Relaxed point defects in HfCd2O4 (Pbam)

Each is one defect in a periodic cell, named by the atoms that it adds and removes. Nearby atoms may have rearranged, and its site needn't be the most stable one. Unless it was free, the lattice is the bulk crystal's, which may come from another functional.

O in place of one Cd atom (Cd23Hf12O49, charge +1, atomic moments summing to 0.9 μB), loosely relaxed in r2SCAN:
84
Lattice="11.0539 0 0 5.5269 0 9.6343 5.5269 -10.1967 0" pbc="T T T"
O 10.218 -8.297 0.013
O 12.989 -7.014 0.018
Hf 8.269 -5.096 0.037
O 9.146 -3.157 0.018
O 11.907 -1.945 0.03
O 3.677 -3.305 0.081
Cd 14.014 -8.484 1.489
O 6.803 -9.752 1.575
O 12.273 -9.775 1.57
Cd 8.398 -8.195 1.618
Cd 11.308 -6.985 1.622
O 9.595 -5.541 1.622
O 12.692 -4.698 1.635
O 7.115 -4.525 1.63
Cd 10.818 -3.375 1.589
Cd 5.342 -3.233 1.615
Cd 2.552 -1.904 1.573
Cd 8.062 -1.837 1.594
O 4.28 -0.543 1.583
O 9.779 -0.36 1.652
O 4.259 -5.876 1.796
O 5.182 -6.91 1.933
O 15.832 -7.841 2.905
O 10.241 -8.296 3.185
O 13.049 -7.094 3.225
Hf 8.288 -5.09 3.203
O 3.649 -3.304 3.177
O 9.183 -3.152 3.237
O 6.388 -1.908 3.212
O 11.93 -1.934 3.197
Hf 11.173 -0.111 3.156
Hf 5.496 -0.013 3.188
Hf 13.762 -5.142 3.348
O 7.58 -6.98 3.355
O 9.75 -0.25 4.679
O 12.28 -9.755 4.813
O 17.795 -9.64 4.76
Cd 8.579 -8.397 4.816
Cd 16.924 -6.841 4.84
O 7.051 -4.615 4.833
O 12.564 -4.643 4.84
Cd 5.283 -3.267 4.817
Cd 10.774 -3.308 4.842
Cd 13.581 -1.883 4.815
Cd 8.056 -1.771 4.796
O 4.229 -0.482 4.79
Cd 14.015 -8.368 4.881
Cd 11.283 -6.974 4.857
O 15.076 -5.611 4.866
O 9.613 -5.487 4.853
O 11.835 -1.869 6.328
Hf 16.565 -10.149 6.381
O 10.203 -8.317 6.419
O 15.727 -8.229 6.372
Hf 8.335 -5.086 6.394
O 14.614 -3.187 6.39
O 6.351 -1.934 6.404
Hf 5.502 -0.028 6.408
O 12.935 -6.993 6.459
O 18.507 -6.962 6.48
Hf 13.842 -5.129 6.5
O 9.1 -3.139 6.461
O 12.297 -9.763 8.014
O 17.793 -9.707 7.973
Cd 14.068 -8.396 8.037
Cd 19.573 -8.383 7.967
Cd 16.803 -6.956 8.04
O 9.559 -5.57 8.031
O 15.134 -5.483 8.04
O 12.581 -4.577 8.049
O 18.104 -4.581 8.047
Cd 10.787 -3.261 8.022
Cd 16.279 -3.23 8.023
Cd 13.527 -1.85 8.005
Cd 8.008 -1.828 8.023
O 15.338 -0.562 8.019
O 9.758 -0.446 7.967
Cd 11.312 -6.951 8.184
O 10.122 -8.379 9.519
O 13.097 -6.986 9.539
Hf 19.275 -5.106 9.523
O 11.888 -1.901 9.575
Hf 5.533 0 9.611
Hf 11.003 -0.01 9.609

O in place of one Cd atom (Cd23Hf12O49, charge -1, atomic moments summing to 0.9 μB), loosely relaxed in r2SCAN:
84
Lattice="11.0539 0 0 5.5269 0 9.6343 5.5269 -10.1967 0" pbc="T T T"
Hf 11.073 -10.18 0.022
Hf 13.782 -5.072 0.029
Hf 8.259 -4.949 0.029
O 3.578 -3.17 0.035
O 9.122 -3.129 0.004
O 6.321 -1.914 0.023
Hf 11.019 -0.025 0.01
O 7.781 -7.11 0.121
O 6.591 -6.467 0.369
O 6.775 -9.789 1.591
O 12.329 -9.688 1.591
Cd 14.359 -8.001 1.595
Cd 11.301 -6.963 1.588
O 14.975 -5.575 1.613
O 9.552 -5.534 1.586
O 12.518 -4.611 1.633
Cd 5.247 -3.33 1.625
Cd 10.784 -3.239 1.638
Cd 2.502 -1.814 1.614
Cd 8 -1.821 1.639
O 9.817 -0.538 1.611
O 4.276 -0.43 1.639
O 7.155 -4.4 1.695
Cd 8.533 -8.487 1.796
Hf 11.129 -10.164 3.218
O 10.293 -8.262 3.244
O 12.974 -6.995 3.234
Hf 8.32 -5.131 3.227
Hf 13.807 -5.088 3.218
O 3.6 -3.188 3.228
O 6.349 -1.896 3.227
O 11.916 -1.927 3.234
Hf 11.034 -0.01 3.204
O 15.698 -8.381 3.318
O 7.624 -7.032 3.3
O 9.164 -3.182 3.258
Cd 16.858 -6.925 4.623
O 17.854 -9.771 4.824
Cd 14.057 -8.341 4.837
Cd 11.319 -6.892 4.831
O 15.063 -5.591 4.838
O 7.022 -4.636 4.811
Cd 5.262 -3.279 4.812
Cd 8.032 -1.855 4.817
Cd 13.56 -1.811 4.82
O 9.825 -0.547 4.838
O 4.276 -0.447 4.8
O 12.349 -9.741 4.85
Cd 8.557 -8.39 4.867
O 9.581 -5.503 4.878
O 12.541 -4.659 4.857
Cd 10.793 -3.268 4.851
O 10.201 -8.313 6.404
O 15.766 -8.293 6.395
O 18.479 -6.995 6.427
Hf 8.249 -5.084 6.436
Hf 13.818 -5.099 6.44
O 14.641 -3.188 6.4
O 6.363 -1.923 6.397
O 11.873 -1.932 6.441
Hf 5.511 -0.037 6.417
Hf 11.044 -0.02 6.412
O 9.088 -3.174 6.462
O 12.944 -7.013 6.553
O 17.839 -9.778 8.024
O 12.294 -9.722 8.032
Cd 14.125 -8.509 7.959
Cd 19.502 -8.372 8.013
Cd 11.158 -6.992 7.986
Cd 16.79 -6.888 7.996
O 9.521 -5.521 8.043
O 18.05 -4.611 8.031
O 12.584 -4.548 8.025
Cd 10.755 -3.27 8.05
Cd 16.301 -3.235 8.016
Cd 8.015 -1.837 8.035
Cd 13.513 -1.835 8.024
O 15.357 -0.59 7.993
O 9.782 -0.471 8.032
O 15.062 -5.503 8.068
O 10.123 -8.403 9.46
O 15.702 -8.299 9.612
O 18.462 -6.976 9.621
O 17.416 -1.935 9.618

O in place of one Cd atom (Cd23Hf12O49, charge -3, atomic moments summing to 0.9 μB), loosely relaxed in r2SCAN:
84
Lattice="11.0539 0 0 5.5269 0 9.6343 5.5269 -10.1967 0" pbc="T T T"
Hf 11.103 -10.163 0.001
O 13.015 -6.913 0.005
Hf 8.347 -5.106 0.022
O 6.344 -1.922 0.04
O 6.809 -9.804 1.605
O 12.407 -9.714 1.604
Cd 8.513 -8.319 1.604
Cd 14.27 -8.192 1.609
Cd 11.365 -6.964 1.605
O 5.1 -6.817 1.631
O 9.615 -5.559 1.603
O 3.898 -5.132 1.596
O 7.147 -4.557 1.602
O 12.424 -4.604 1.606
Cd 5.264 -3.31 1.603
Cd 10.737 -3.199 1.604
Cd 2.547 -1.775 1.604
Cd 8.005 -1.822 1.605
O 9.898 -0.678 1.604
O 4.305 -0.387 1.604
Hf 11.103 -10.165 3.206
O 10.313 -8.268 3.228
O 13.019 -6.916 3.203
Hf 8.345 -5.106 3.184
Hf 13.691 -4.962 3.217
O 9.13 -3.18 3.235
O 11.937 -2.017 3.226
O 6.345 -1.924 3.169
Hf 11.084 -0.122 3.222
O 7.689 -7.046 3.275
O 3.553 -3.074 3.261
O 15.575 -8.632 3.423
Cd 16.656 -6.691 3.786
O 15.048 -5.512 4.747
O 12.385 -9.786 4.82
O 17.901 -9.845 4.822
Cd 8.513 -8.381 4.837
O 9.601 -5.503 4.844
O 7.046 -4.652 4.765
Cd 5.251 -3.29 4.791
Cd 8.013 -1.841 4.79
O 4.33 -0.499 4.775
Cd 14.053 -8.301 4.888
Cd 11.296 -6.932 4.944
O 12.523 -4.586 4.876
Cd 10.763 -3.225 4.87
Cd 13.563 -1.802 4.873
O 9.921 -0.734 4.881
O 10.184 -8.389 6.347
O 6.382 -1.961 6.335
O 13.031 -7.005 6.378
Hf 8.272 -5.12 6.395
Hf 13.794 -5.118 6.447
O 14.633 -3.203 6.391
Hf 5.533 -0.02 6.414
Hf 11.061 -0.02 6.428
O 15.71 -8.388 6.495
O 7.502 -7.006 6.458
O 9.106 -3.205 6.452
O 11.912 -1.96 6.51
Cd 16.824 -6.933 7.9
O 12.372 -9.843 8.021
O 17.912 -9.781 8.023
Cd 14.034 -8.372 8.005
Cd 19.586 -8.294 7.957
O 15.126 -5.504 7.994
O 18.045 -4.588 7.959
Cd 16.29 -3.223 7.972
Cd 8.034 -1.797 7.969
O 15.445 -0.725 7.964
O 9.517 -5.515 8.099
O 12.573 -4.65 8.078
Cd 10.777 -3.287 8.052
Cd 13.541 -1.839 8.055
O 9.86 -0.5 8.066
Cd 11.117 -6.667 9.114
O 21.102 -8.621 9.432
O 15.834 -8.268 9.616
O 13.211 -7.043 9.571
Hf 19.207 -4.955 9.623
O 14.657 -3.179 9.607
O 9.075 -3.071 9.577
O 17.461 -2.014 9.618
Hf 16.609 -0.116 9.622

O in place of one Hf atom (Cd24Hf11O49, charge +2), loosely relaxed in r2SCAN:
84
Lattice="11.0539 0 0 5.5269 0 9.6343 5.5269 -10.1967 0" pbc="T T T"
O 10.275 -8.255 0.007
O 7.359 -6.997 0.002
O 9.085 -3.133 0.005
O 11.991 -2.297 0.004
Hf 5.542 -0.004 0.008
O 15.734 -8.615 0.171
O 16.145 -9.9 0.407
O 9.821 -0.257 1.431
O 12.382 -9.875 1.598
Cd 8.606 -8.316 1.589
Cd 11.322 -6.867 1.588
O 4.034 -5.548 1.573
O 9.519 -5.533 1.578
O 12.507 -4.789 1.604
O 7.006 -4.61 1.61
Cd 5.187 -3.255 1.59
Cd 10.776 -3.278 1.589
Cd 7.933 -1.899 1.59
Cd 2.445 -1.719 1.585
O 4.308 -0.49 1.579
Cd 13.967 -8.354 1.719
Cd 5.822 -6.871 1.665
O 7.054 -9.78 1.865
O 15.804 -8.274 3.147
O 10.306 -8.252 3.168
O 7.507 -6.997 3.23
Hf 8.285 -5.069 3.21
Hf 13.824 -5.093 3.213
O 14.561 -3.151 3.178
O 9.078 -3.11 3.168
O 6.302 -1.98 3.226
O 11.778 -1.945 3.204
Hf 5.507 -0.031 3.23
Hf 16.742 -10.146 3.253
O 13.029 -7.034 3.264
O 12.33 -9.791 4.766
Cd 8.625 -8.406 4.784
Cd 14.103 -8.443 4.842
Cd 11.347 -6.915 4.807
Cd 16.881 -6.918 4.837
O 9.6 -5.48 4.789
O 15.122 -5.526 4.792
O 7.039 -4.672 4.829
O 12.572 -4.657 4.815
Cd 5.255 -3.307 4.804
Cd 10.771 -3.293 4.813
Cd 13.565 -1.829 4.822
O 4.222 -0.386 4.777
O 9.779 -0.388 4.783
O 17.865 -9.74 4.86
Cd 8.009 -1.792 4.854
O 15.809 -8.254 6.428
O 10.341 -8.205 6.447
O 7.569 -7.068 6.379
O 13.056 -7.027 6.396
Hf 8.316 -5.106 6.414
Hf 13.849 -5.093 6.411
O 14.653 -3.184 6.426
O 9.055 -3.149 6.445
O 6.278 -1.958 6.407
O 11.864 -1.93 6.379
Hf 11.019 -0.026 6.436
Hf 5.567 0.001 6.479
O 12.556 -9.824 7.777
O 15.1 -0.306 7.775
O 17.81 -9.762 8.02
Cd 19.612 -8.47 7.969
Cd 14.108 -8.343 8.042
Cd 16.889 -6.921 8.012
Cd 11.363 -6.846 7.963
O 9.581 -5.547 8.047
O 18.048 -4.782 7.995
O 12.553 -4.629 7.992
Cd 10.755 -3.256 7.992
Cd 16.328 -3.284 8.015
Cd 13.549 -1.804 8.016
O 9.811 -0.475 8.039
O 15.06 -5.572 8.058
Cd 7.966 -1.675 8.121
O 18.667 -7.114 9.591
Hf 13.777 -5.076 9.623
Hf 19.305 -5.101 9.615
O 9.075 -3.168 9.604
O 11.841 -1.972 9.593

O in place of one Hf atom (Cd24Hf11O49, charge -2), loosely relaxed in r2SCAN:
84
Lattice="11.0539 0 0 5.5269 0 9.6343 5.5269 -10.1967 0" pbc="T T T"
O 13.181 -7.12 0.007
O 9.097 -3.186 0.003
O 6.356 -1.901 0.006
O 4.906 -8.315 0.192
O 5.8 -9.489 0.294
Cd 2.472 -1.86 1.515
O 4.118 -0.387 1.548
O 12.182 -9.674 1.576
O 6.548 -9.426 1.558
Cd 8.589 -8.327 1.574
Cd 11.388 -6.966 1.586
O 4.047 -5.564 1.625
O 9.57 -5.588 1.587
O 12.53 -4.771 1.604
O 7.058 -4.656 1.626
Cd 5.252 -3.333 1.603
Cd 10.807 -3.228 1.564
Cd 7.975 -1.9 1.592
Cd 14.09 -8.499 1.671
Cd 5.839 -6.855 1.728
O 9.383 -0.382 2.055
O 11.863 -1.835 3.138
O 10.225 -8.249 3.182
O 7.533 -7.042 3.228
O 13.022 -7.046 3.237
Hf 8.349 -5.132 3.222
Hf 13.817 -5.133 3.209
O 9.14 -3.214 3.233
O 14.569 -3.184 3.179
O 6.26 -1.951 3.162
Hf 5.477 -0.004 3.184
Hf 10.874 -0.014 3.225
O 15.769 -8.213 3.339
O 12.288 -9.779 4.682
O 4.2 -0.385 4.742
O 17.815 -9.766 4.812
Cd 8.581 -8.449 4.841
Cd 11.342 -6.95 4.798
O 9.597 -5.55 4.825
O 15.103 -5.506 4.818
O 7.044 -4.707 4.805
O 12.555 -4.626 4.802
Cd 5.231 -3.334 4.783
Cd 10.777 -3.256 4.822
Cd 7.968 -1.803 4.804
Cd 13.54 -1.785 4.79
Cd 14.05 -8.448 4.887
Cd 16.873 -6.932 4.864
O 9.756 -0.477 4.915
O 6.247 -1.991 6.316
Hf 16.61 -10.186 6.439
O 15.779 -8.277 6.444
O 10.332 -8.223 6.409
O 7.53 -7.081 6.407
O 13.03 -6.969 6.396
Hf 8.322 -5.142 6.425
Hf 13.818 -5.066 6.427
O 9.055 -3.202 6.435
O 14.624 -3.173 6.417
O 11.883 -1.936 6.4
Hf 5.528 -0.019 6.469
O 12.645 -9.816 7.531
O 15.107 -0.347 7.74
Cd 14.094 -8.344 8.029
Cd 16.921 -6.953 8.032
Cd 11.367 -6.931 8.014
O 9.574 -5.602 8.028
O 15.093 -5.551 8.02
O 18.063 -4.805 8.015
O 12.555 -4.623 8.036
Cd 16.339 -3.255 8.022
Cd 10.766 -3.226 8.005
Cd 13.573 -1.815 8.036
Cd 7.939 -1.684 8.021
O 9.856 -0.566 8.024
O 17.789 -9.688 8.054
Cd 19.705 -8.513 8.055
O 15.768 -8.24 9.588
O 12.998 -6.995 9.623
Hf 13.848 -5.1 9.62
Hf 19.34 -5.111 9.627
O 9.213 -3.284 9.633
O 17.567 -2.272 9.602
Hf 11.023 -0.007 9.62

O in place of one Hf atom (Cd24Hf11O49, charge -4), loosely relaxed in r2SCAN:
84
Lattice="11.0539 0 0 5.5269 0 9.6343 5.5269 -10.1967 0" pbc="T T T"
O 10.134 -8.346 0.048
O 4.24 -7.376 0.02
O 7.44 -6.987 0.034
O 12.796 -7.044 0.008
Hf 3.02 -5.43 0.012
Hf 8.267 -5.081 0.019
O 3.665 -3.394 0.004
O 9.136 -3.212 0.009
O 11.963 -2.195 0.018
O 6.417 -1.916 0.018
Hf 5.506 -0.028 0.007
O 12.256 -9.7 1.59
Cd 14.13 -8.501 1.603
Cd 8.531 -8.385 1.616
Cd 5.8 -6.98 1.641
Cd 11.322 -6.937 1.633
O 9.552 -5.545 1.613
O 12.62 -4.807 1.596
O 7.031 -4.603 1.604
Cd 10.858 -3.333 1.587
Cd 5.196 -3.223 1.632
Cd 8.052 -1.833 1.612
Cd 2.388 -1.731 1.576
O 4.311 -0.612 1.599
O 4.138 -5.446 1.793
O 9.551 -0.326 1.887
O 7.023 -9.822 1.98
Hf 11.037 -0.033 3.148
O 10.247 -8.279 3.17
O 7.503 -6.989 3.227
Hf 8.275 -5.067 3.21
Hf 13.8 -5.073 3.224
O 9.077 -3.175 3.205
O 6.327 -1.959 3.216
Hf 5.519 -0.014 3.203
O 15.854 -8.242 3.284
O 13.066 -7.053 3.256
O 14.524 -3.128 3.28
O 11.754 -1.997 3.281
O 4.248 -0.429 4.739
O 12.312 -9.802 4.759
Cd 8.539 -8.463 4.791
Cd 14.087 -8.448 4.825
Cd 11.33 -6.903 4.782
Cd 16.86 -6.91 4.828
O 9.571 -5.483 4.781
O 6.988 -4.665 4.809
Cd 5.211 -3.259 4.824
Cd 10.731 -3.289 4.839
Cd 7.971 -1.748 4.846
O 17.841 -9.824 4.915
O 15.089 -5.527 4.862
O 12.52 -4.688 4.859
Cd 13.518 -1.74 4.859
O 9.743 -0.405 4.9
O 10.268 -8.218 6.249
O 15.772 -8.27 6.428
O 7.528 -7.044 6.386
O 13.01 -7.013 6.437
Hf 8.277 -5.096 6.426
Hf 13.809 -5.098 6.437
O 9.003 -3.14 6.388
O 11.842 -1.966 6.444
O 6.23 -1.943 6.431
Hf 10.996 -10.19 6.501
O 14.649 -3.229 6.458
Hf 11.028 -0.027 6.457
O 14.851 -0.348 7.503
O 12.843 -9.877 7.579
O 9.669 -5.466 7.858
Cd 19.654 -8.506 8.036
Cd 11.307 -7.026 8.005
Cd 16.897 -6.938 7.994
O 12.583 -4.592 8.048
Cd 10.747 -3.268 8.028
O 17.712 -9.613 8.063
Cd 14.162 -8.178 8.057
O 15.063 -5.631 8.055
O 18.149 -4.788 8.052
Cd 16.381 -3.326 8.078
Cd 7.987 -1.905 8.134
Cd 13.552 -1.919 8.059
O 9.849 -0.64 8.064
O 11.619 -9.402 8.341

O in place of one Hf atom (Cd24Hf11O49, charge +1, atomic moments summing to 2.6 μB), loosely relaxed in r2SCAN:
84
Lattice="11.0539 0 0 5.5269 0 9.6343 5.5269 -10.1967 0" pbc="T T T"
O 10.278 -8.258 0.014
O 9.117 -3.166 0.012
O 12.03 -2.225 0.001
Hf 5.552 -0.011 0.007
O 15.728 -8.669 0.146
O 16.094 -9.958 0.351
O 9.859 -0.304 1.427
O 12.41 -9.872 1.595
Cd 8.619 -8.297 1.592
Cd 11.34 -6.881 1.594
O 4.044 -5.554 1.581
O 9.519 -5.558 1.595
O 12.517 -4.766 1.595
O 7.007 -4.606 1.597
Cd 5.184 -3.255 1.587
Cd 10.782 -3.337 1.648
Cd 7.938 -1.906 1.568
Cd 2.478 -1.669 1.641
O 4.35 -0.5 1.587
Cd 13.998 -8.346 1.721
Cd 5.833 -6.882 1.676
O 7.107 -9.761 1.94
O 10.309 -8.26 3.182
O 15.798 -8.285 3.159
O 7.497 -6.972 3.247
Hf 8.271 -5.057 3.209
Hf 13.824 -5.088 3.217
O 14.572 -3.16 3.183
O 9.062 -3.114 3.17
O 6.305 -1.972 3.235
O 11.779 -1.942 3.213
Hf 5.541 -0.017 3.22
Hf 16.774 -10.132 3.25
O 13.026 -7.016 3.254
O 12.332 -9.794 4.777
Cd 8.614 -8.384 4.78
Cd 14.098 -8.439 4.846
Cd 11.342 -6.894 4.798
Cd 16.865 -6.921 4.842
O 9.583 -5.471 4.797
O 15.116 -5.526 4.791
O 12.563 -4.653 4.813
O 7.027 -4.646 4.836
Cd 5.248 -3.283 4.794
Cd 10.762 -3.268 4.822
Cd 8.017 -1.759 4.801
Cd 13.544 -1.813 4.828
O 4.233 -0.41 4.759
O 9.794 -0.399 4.799
O 17.875 -9.734 4.895
O 15.796 -8.257 6.43
O 10.339 -8.203 6.448
O 7.555 -7.041 6.386
O 13.058 -7.015 6.405
Hf 8.3 -5.101 6.413
Hf 13.841 -5.107 6.403
O 14.666 -3.19 6.388
O 9.052 -3.148 6.437
O 11.842 -1.935 6.396
Hf 11.019 -0.019 6.438
O 6.303 -1.933 6.458
Hf 5.462 0 6.453
O 15.064 -0.376 7.733
O 12.521 -9.836 7.765
Cd 19.606 -8.488 7.945
O 17.787 -9.739 8.022
Cd 14.119 -8.336 8.043
Cd 16.901 -6.942 8.022
Cd 11.364 -6.845 7.956
O 15.076 -5.567 8.049
O 9.596 -5.518 8.04
O 18.05 -4.757 8.015
O 12.572 -4.609 7.995
Cd 10.743 -3.275 8.013
Cd 16.295 -3.34 8.008
Cd 13.523 -1.845 8.003
Cd 8.004 -1.699 7.979
O 9.795 -0.462 8.057
O 18.665 -7.108 9.6
O 12.885 -6.996 9.618
Hf 13.796 -5.066 9.625
Hf 19.331 -5.114 9.62
O 8.98 -3.162 9.623
O 11.828 -1.972 9.589

O in place of one Hf atom (Cd24Hf11O49, charge -1, atomic moments summing to 0.9 μB), loosely relaxed in r2SCAN:
84
Lattice="11.0539 0 0 5.5269 0 9.6343 5.5269 -10.1967 0" pbc="T T T"
O 13.224 -7.15 0.01
O 9.079 -3.191 0.001
O 6.331 -1.899 0.009
O 4.964 -8.417 0.161
O 5.761 -9.567 0.254
O 6.55 -9.519 1.429
Cd 2.479 -1.856 1.518
O 12.178 -9.685 1.588
Cd 8.619 -8.294 1.576
Cd 11.393 -6.949 1.588
O 4.055 -5.571 1.615
O 9.562 -5.594 1.58
O 12.538 -4.775 1.593
O 7.051 -4.652 1.628
Cd 5.253 -3.317 1.606
Cd 10.809 -3.236 1.564
Cd 7.978 -1.894 1.592
O 4.108 -0.353 1.576
Cd 14.07 -8.495 1.682
Cd 5.843 -6.835 1.721
O 9.416 -0.375 1.994
O 11.873 -1.834 3.146
Hf 11.015 -10.193 3.222
O 10.248 -8.24 3.202
O 7.544 -7.058 3.207
O 13.035 -7.046 3.231
Hf 8.346 -5.121 3.216
Hf 13.826 -5.12 3.209
O 9.148 -3.213 3.225
O 14.585 -3.183 3.177
O 6.277 -1.939 3.177
Hf 10.856 -0.043 3.246
O 15.805 -8.224 3.278
O 12.299 -9.77 4.74
O 17.803 -9.753 4.811
Cd 8.578 -8.443 4.834
Cd 11.346 -6.942 4.8
Cd 16.874 -6.937 4.847
O 9.591 -5.549 4.825
O 15.11 -5.516 4.809
O 7.042 -4.707 4.801
O 12.561 -4.631 4.8
Cd 5.245 -3.315 4.793
Cd 10.784 -3.269 4.824
Cd 7.972 -1.822 4.808
Cd 13.545 -1.795 4.791
O 4.202 -0.392 4.77
Cd 14.065 -8.42 4.856
O 9.752 -0.478 4.902
Hf 16.609 -10.187 6.448
O 15.774 -8.277 6.426
O 10.317 -8.217 6.425
O 7.517 -7.076 6.403
O 13.048 -6.98 6.385
Hf 8.316 -5.134 6.423
Hf 13.835 -5.067 6.417
O 9.057 -3.199 6.434
O 14.64 -3.176 6.415
O 6.277 -1.964 6.353
O 11.874 -1.931 6.404
Hf 5.498 -0.02 6.493
O 12.538 -9.767 7.72
O 15.095 -0.357 7.769
Cd 19.669 -8.496 8.011
Cd 14.114 -8.336 8.016
Cd 11.387 -6.89 7.964
Cd 16.914 -6.944 8.027
O 9.581 -5.607 8.022
O 15.087 -5.559 8.026
O 18.066 -4.803 8.027
O 12.552 -4.634 8.02
Cd 10.769 -3.237 8.006
Cd 16.341 -3.25 8.036
Cd 13.559 -1.83 8.038
Cd 7.949 -1.717 8.037
O 9.811 -0.518 8.021
O 17.777 -9.694 8.061
O 15.784 -8.221 9.593
O 12.961 -7.004 9.627
Hf 8.301 -5.118 9.624
Hf 13.837 -5.096 9.619
O 9.195 -3.274 9.625
O 17.536 -2.22 9.617
Hf 11.004 -0.01 9.63

O in place of one Hf atom (Cd24Hf11O49, charge -3, atomic moments summing to 0.9 μB), loosely relaxed in r2SCAN:
84
Lattice="11.0539 0 0 5.5269 0 9.6343 5.5269 -10.1967 0" pbc="T T T"
O 4.268 -7.389 0.001
O 7.435 -7.001 0.008
O 12.822 -7.046 0.02
Hf 3.01 -5.413 0.015
Hf 8.274 -5.092 0.027
O 3.636 -3.364 0.013
O 9.142 -3.223 0.005
O 6.385 -1.921 0.018
Hf 5.494 -0.026 0
O 10.155 -8.333 0.064
O 12.256 -9.692 1.587
Cd 14.129 -8.493 1.604
Cd 8.54 -8.374 1.632
Cd 5.806 -6.981 1.641
Cd 11.318 -6.937 1.642
O 9.55 -5.563 1.611
O 12.606 -4.758 1.581
O 7.025 -4.612 1.597
Cd 10.85 -3.292 1.575
Cd 5.201 -3.222 1.637
Cd 8.045 -1.84 1.6
Cd 2.4 -1.739 1.582
O 4.314 -0.604 1.611
O 4.125 -5.449 1.772
O 7.011 -9.8 1.944
O 9.562 -0.355 1.851
Hf 11.033 -0.026 3.119
O 10.237 -8.287 3.214
O 7.49 -6.988 3.231
O 13.043 -7.041 3.24
Hf 8.281 -5.076 3.207
Hf 13.783 -5.066 3.213
O 9.087 -3.185 3.201
O 6.332 -1.951 3.22
Hf 5.538 -0.008 3.202
O 15.823 -8.243 3.268
O 14.536 -3.127 3.277
O 11.776 -1.992 3.264
O 12.307 -9.79 4.784
Cd 8.546 -8.437 4.816
Cd 14.087 -8.436 4.808
Cd 11.329 -6.921 4.801
Cd 16.859 -6.919 4.825
O 9.562 -5.517 4.79
O 15.085 -5.539 4.842
O 6.991 -4.662 4.807
Cd 5.224 -3.271 4.817
Cd 10.742 -3.286 4.827
Cd 7.991 -1.761 4.821
O 4.253 -0.451 4.752
O 17.851 -9.803 4.904
O 12.517 -4.686 4.863
Cd 13.506 -1.758 4.851
O 9.747 -0.413 4.887
O 15.775 -8.264 6.423
O 10.315 -8.242 6.359
O 7.544 -7.051 6.401
O 13.012 -7.031 6.44
Hf 8.268 -5.093 6.425
Hf 13.823 -5.105 6.421
O 14.655 -3.234 6.443
O 9.028 -3.149 6.372
O 11.835 -1.96 6.447
O 6.271 -1.938 6.447
Hf 11.033 -0.021 6.43
Hf 5.398 -0.056 6.46
O 14.842 -0.389 7.524
O 12.759 -9.827 7.663
O 9.657 -5.44 7.881
Cd 11.314 -6.942 8.01
Cd 16.909 -6.938 8
O 12.584 -4.609 8.042
Cd 10.759 -3.269 8.031
O 17.709 -9.616 8.062
Cd 19.642 -8.511 8.054
Cd 14.208 -8.139 8.06
O 15.067 -5.631 8.05
O 18.136 -4.758 8.057
Cd 16.368 -3.324 8.066
Cd 8.032 -1.966 8.108
Cd 13.523 -1.946 8.058
O 9.809 -0.599 8.052
O 11.642 -9.546 8.437
O 17.488 -2.094 9.602

Cd in place of one O atom (Cd25Hf12O47, charge +2), loosely relaxed in r2SCAN:
84
Lattice="11.0539 0 0 5.5269 0 9.6343 5.5269 -10.1967 0" pbc="T T T"
Cd 8.225 -7.27 0.005
O 12.888 -6.992 0
O 11.846 -1.956 -0.001
O 9.414 -5.523 1.434
Cd 5.814 -6.897 1.538
O 6.747 -9.827 1.574
O 12.318 -9.724 1.583
Cd 14.071 -8.301 1.568
Cd 11.242 -6.887 1.614
O 3.99 -5.59 1.595
O 6.979 -4.552 1.614
O 12.535 -4.628 1.626
Cd 5.21 -3.217 1.62
Cd 10.81 -3.236 1.647
Cd 2.465 -1.895 1.597
O 9.769 -0.446 1.635
Cd 7.985 -1.699 1.681
O 4.3 -0.521 1.653
Cd 8.533 -8.859 2.144
O 15.801 -8.254 3.16
O 7.495 -7.034 3.17
O 12.967 -7.007 3.184
Hf 8.283 -5.112 3.2
Hf 13.815 -5.109 3.211
O 3.593 -3.2 3.229
O 9.136 -3.21 3.186
O 11.886 -1.904 3.239
Hf 11.021 -0.004 3.213
Hf 11.161 -10.185 3.255
O 10.306 -8.259 3.263
O 6.377 -1.904 3.255
Cd 14.121 -8.303 4.675
O 17.895 -9.71 4.769
Cd 16.881 -6.893 4.767
O 9.529 -5.591 4.788
O 15.058 -5.586 4.84
O 7.018 -4.671 4.789
O 12.547 -4.671 4.843
Cd 5.274 -3.294 4.819
Cd 10.802 -3.296 4.81
Cd 8.064 -1.835 4.842
Cd 13.592 -1.835 4.79
O 4.276 -0.418 4.793
O 9.803 -0.419 4.84
O 12.368 -9.713 4.86
Cd 11.353 -6.889 4.864
Cd 8.597 -8.302 4.958
Hf 16.687 -10.183 6.374
O 15.833 -8.258 6.368
O 18.494 -7.009 6.445
Hf 8.287 -5.109 6.417
Hf 13.814 -5.113 6.43
O 9.122 -3.202 6.402
O 14.661 -3.208 6.445
O 6.359 -1.905 6.391
O 11.906 -1.901 6.373
Hf 5.497 -0.002 6.419
O 10.28 -8.251 6.472
O 13.027 -7.036 6.456
Cd 14.062 -8.848 7.498
Cd 13.512 -1.696 7.95
O 17.845 -9.721 8.047
Cd 16.77 -6.888 8.018
O 9.513 -5.595 8.034
O 12.504 -4.556 8.016
O 18.063 -4.629 8.005
Cd 10.739 -3.214 8.008
Cd 16.338 -3.237 7.981
Cd 7.992 -1.889 8.035
O 9.828 -0.52 7.975
O 15.294 -0.443 7.991
O 12.281 -9.832 8.055
Cd 19.6 -8.3 8.061
Cd 11.344 -6.89 8.093
O 14.946 -5.516 8.194
O 10.21 -8.309 9.631
O 15.649 -8.318 9.632
Hf 19.31 -5.106 9.633
Hf 13.728 -4.549 9.631
O 9.089 -3.189 9.631
O 14.675 -2.868 9.633
O 11.876 -1.921 9.631
Hf 16.506 -0.058 9.63
Hf 11.043 -0.008 9.631
